Relaxed point defects in Cs2InCu3Te4 (Ibam)

Each is one defect in a periodic cell, named by the atoms that it adds and removes. Nearby atoms may have rearranged, and its site needn't be the most stable one. Unless it was free, the lattice is the bulk crystal's, which may come from another functional.

In in place of one Te atom (Cs12Cu18In7Te23, charge -2, atomic moments summing to 0.6 μB), loosely relaxed in r2SCAN+rVV10:
60
Lattice="0 12.2851 0 9.2818 6.1425 -7.8485 -9.2818 6.1425 -7.8485" pbc="T T T"
In 1.818 14.292 -13.578
Te -0.595 16.364 -13.533
Te -1.717 10.488 -13.319
Te 1.559 20.028 -13.324
In 0.065 12.568 -12.167
In -2.861 17.766 -11.982
Cu -2.869 12.454 -11.884
Cu -3.316 21.224 -11.861
In 3.18 18.329 -11.832
Cu 0.115 9.283 -11.727
Cu 2.892 9.387 -11.691
Cu 2.909 12.442 -11.682
Cu -0.031 18.205 -11.713
Cu -3.602 15.111 -11.286
Cu 0.203 15.374 -11.317
Cu 2.643 14.786 -11.138
Te -4.479 10.82 -10.369
Te -1.508 19.926 -10.335
Te 4.689 20.09 -10.21
Te 1.483 10.856 -10.104
Te -1.621 13.981 -10.102
Te 4.843 14.14 -9.988
Te -4.909 16.913 -9.94
Te 1.671 16.936 -9.922
Cs -7.465 10.991 -8.271
Cs -4.538 7.733 -8.08
Cs 1.531 7.738 -7.962
Cs -1.548 10.772 -7.995
Cs 4.617 10.781 -7.985
Cs 7.726 7.55 -7.934
Cs -1.624 16.952 -7.883
Cs -4.711 13.832 -7.8
Cs 1.524 13.774 -7.822
Cs -7.909 17.017 -7.71
Cs 7.786 13.6 -7.572
Cs 4.659 16.935 -7.602
Te -1.505 7.664 -5.659
Te -4.509 10.651 -5.652
Te 4.706 7.87 -5.563
Te 1.488 10.599 -5.582
Te -1.639 13.93 -5.62
Te 1.497 4.489 -5.517
Te 4.534 13.534 -5.523
Te -4.859 4.697 -5.448
Cu -2.934 9.344 -4.057
Cu -0.174 3.163 -3.952
Cu -0.008 6.189 -3.955
In 3.014 6.276 -3.977
Cu -0.244 9.156 -3.993
Cu -3.152 12.289 -4.007
In 0.024 12.353 -3.965
Cu -2.966 3.029 -3.866
In -3.179 6.26 -3.895
Cu 3.092 9.407 -3.875
Cu 2.965 12.15 -3.883
Cu 3.321 15.185 -3.929
Te 1.38 7.894 -2.363
Te -1.518 4.636 -2.293
Te -1.612 10.768 -2.344
Te 1.586 14.004 -2.339

In in place of one Cu atom (Cs12Cu17In7Te24, charge +2), loosely relaxed in r2SCAN+rVV10:
60
Lattice="0 12.2851 0 9.2818 6.1425 -7.8485 -9.2818 6.1425 -7.8485" pbc="T T T"
Te -1.659 10.528 -13.417
Te 1.426 13.882 -13.384
Te -1.481 16.721 -13.398
Te 1.52 19.927 -13.443
Cu 0.093 21.341 -11.859
Cu -3.138 12.331 -11.772
In -0.351 12.274 -11.762
In 3.116 12.306 -11.771
Cu -3.288 15.315 -11.762
Cu 2.871 15.449 -11.819
In -3.006 18.437 -11.774
Cu -0.092 18.397 -11.776
In 3.201 18.435 -11.772
Cu -3.281 21.49 -11.787
Cu 0.08 15.574 -11.679
Cu 2.886 21.401 -11.733
Te 4.721 14.023 -10.229
Te -1.446 20.128 -10.156
Te 1.462 10.696 -10.15
Te -4.551 10.754 -10.145
Te -1.644 14.05 -10.123
Te -4.689 16.916 -10.137
Te 1.544 16.924 -10.087
Te 4.686 20.146 -10.135
Cs -4.607 7.633 -7.91
Cs 7.71 7.59 -7.9
Cs -7.651 10.811 -7.879
Cs -4.687 13.79 -7.903
Cs -7.756 16.928 -7.859
Cs -1.533 16.954 -7.856
Cs 1.62 7.614 -7.818
Cs -1.572 10.839 -7.798
Cs 4.673 10.8 -7.798
Cs 1.517 13.787 -7.824
Cs 7.749 13.759 -7.832
Cs 4.599 16.923 -7.783
Te -1.414 7.706 -5.665
Te 4.69 7.684 -5.57
Te -4.617 10.56 -5.565
Te 1.59 10.611 -5.564
Te 4.561 13.785 -5.559
Te -4.59 4.413 -5.465
Te 1.462 4.421 -5.49
Te -1.655 13.823 -5.537
Cu -2.795 9.375 -4.126
Cu -0.131 9.183 -3.963
Cu 3.253 9.332 -3.969
Cu -0.129 3.054 -3.875
In -2.839 6.133 -3.921
In 3.024 6.134 -3.923
Cu 0.107 6.185 -3.927
Cu 2.999 12.248 -3.924
Cu -3.193 12.251 -3.926
In 0.079 12.295 -3.924
Cu 3.258 15.279 -3.889
Cu -2.804 2.956 -3.729
Te 1.495 7.872 -2.348
Te -1.621 10.742 -2.304
Te 1.627 13.953 -2.289
Te -1.379 4.588 -2.188

In in place of one Cu atom (Cs12Cu17In7Te24, charge +1, atomic moments summing to 0.7 μB), relaxed in r2SCAN+rVV10:
60
Lattice="0 12.2851 0 9.2818 6.1425 -7.8485 -9.2818 6.1425 -7.8485" pbc="T T T"
Te -1.68 10.537 -13.399
Te 1.356 14.001 -13.37
Te -1.561 16.791 -13.426
Te 1.498 19.941 -13.442
In -0.305 12.277 -11.759
In 3.106 12.29 -11.786
Cu -3.284 15.33 -11.769
Cu 2.924 15.468 -11.825
In -3.114 18.438 -11.775
Cu -0.103 18.41 -11.774
In 3.171 18.432 -11.777
Cu -0.016 21.243 -11.848
Cu -3.282 21.46 -11.781
Cu -3.105 12.351 -11.738
Cu -0.026 15.681 -11.697
Cu 2.939 21.376 -11.724
Te 4.787 14.115 -10.281
Te 1.395 10.576 -10.164
Te -4.542 10.751 -10.136
Te -1.653 14.058 -10.128
Te -4.729 16.876 -10.108
Te 1.518 16.916 -10.096
Te -1.531 20.065 -10.129
Te 4.702 20.071 -10.11
Cs 7.724 7.607 -7.889
Cs -7.679 10.822 -7.889
Cs 4.643 10.825 -7.904
Cs -4.687 13.775 -7.902
Cs 1.541 13.771 -7.909
Cs -4.637 7.599 -7.809
Cs 1.597 7.601 -7.816
Cs -1.562 10.83 -7.819
Cs 7.736 13.77 -7.849
Cs -7.736 16.948 -7.776
Cs 4.591 16.924 -7.789
Cs -1.541 16.955 -7.838
Te -1.413 7.752 -5.655
Te 4.704 7.681 -5.574
Te -4.603 10.628 -5.593
Te 1.633 10.601 -5.589
Te -1.566 13.805 -5.553
Te 4.51 13.825 -5.583
Te 1.444 4.44 -5.488
Te -4.5 4.3 -5.421
Cu -2.763 9.513 -4.148
Cu -0.088 9.208 -3.97
Cu 3.253 9.303 -3.978
Cu 3.255 3.054 -3.89
In -2.866 6.137 -3.93
In 3.038 6.135 -3.924
Cu 0.07 6.194 -3.925
Cu -3.128 12.247 -3.933
Cu 3.033 12.234 -3.927
In 0.146 12.291 -3.924
Cu -0.076 3.023 -3.832
Cu -2.76 15.086 -3.699
Te 1.49 7.856 -2.344
Te -1.546 10.761 -2.286
Te 1.684 13.951 -2.273
Te -1.388 4.553 -2.201
